Relaxed surfaces of W2B2O9 (R-3c)

Miller indices refer to the conventional cell with roughly a = 4.9 Å, c = 42.0 Å. A slab's termination, or an adsorbate's site, needn't be the most stable one. Unless it was free, the lattice is the bulk crystal's, which may come from another functional.

A (0001) slab (4 B, 18 O and 4 W atoms), relaxed in r2SCAN:
26
Lattice="4.9951 0 0 -2.4976 4.3259 0 0 0 26.3912" pbc="T T F"
B 0 0 7.376
O 3.688 0.401 7.382
O 1.001 0.931 7.382
O 2.804 2.993 7.382
W 2.498 1.442 8.433
O 2.051 0 9.587
O -1.025 1.776 9.587
O 1.472 2.55 9.587
W 0 2.884 10.74
B 0 0 11.801
O 0.317 1.331 11.787
O -1.503 3.386 11.787
O 1.186 3.935 11.787
O 2.181 0.111 14.604
B 2.498 1.442 14.59
O 3.809 1.833 14.604
O 1.503 2.382 14.604
W 0 2.884 15.651
O 0.447 1.442 16.805
O -1.472 3.218 16.805
O 1.025 3.992 16.805
W 0 0 17.959
O 1.496 0.51 19.009
O 3.805 1.041 19.009
B 2.498 1.442 19.015
O 2.191 2.775 19.009
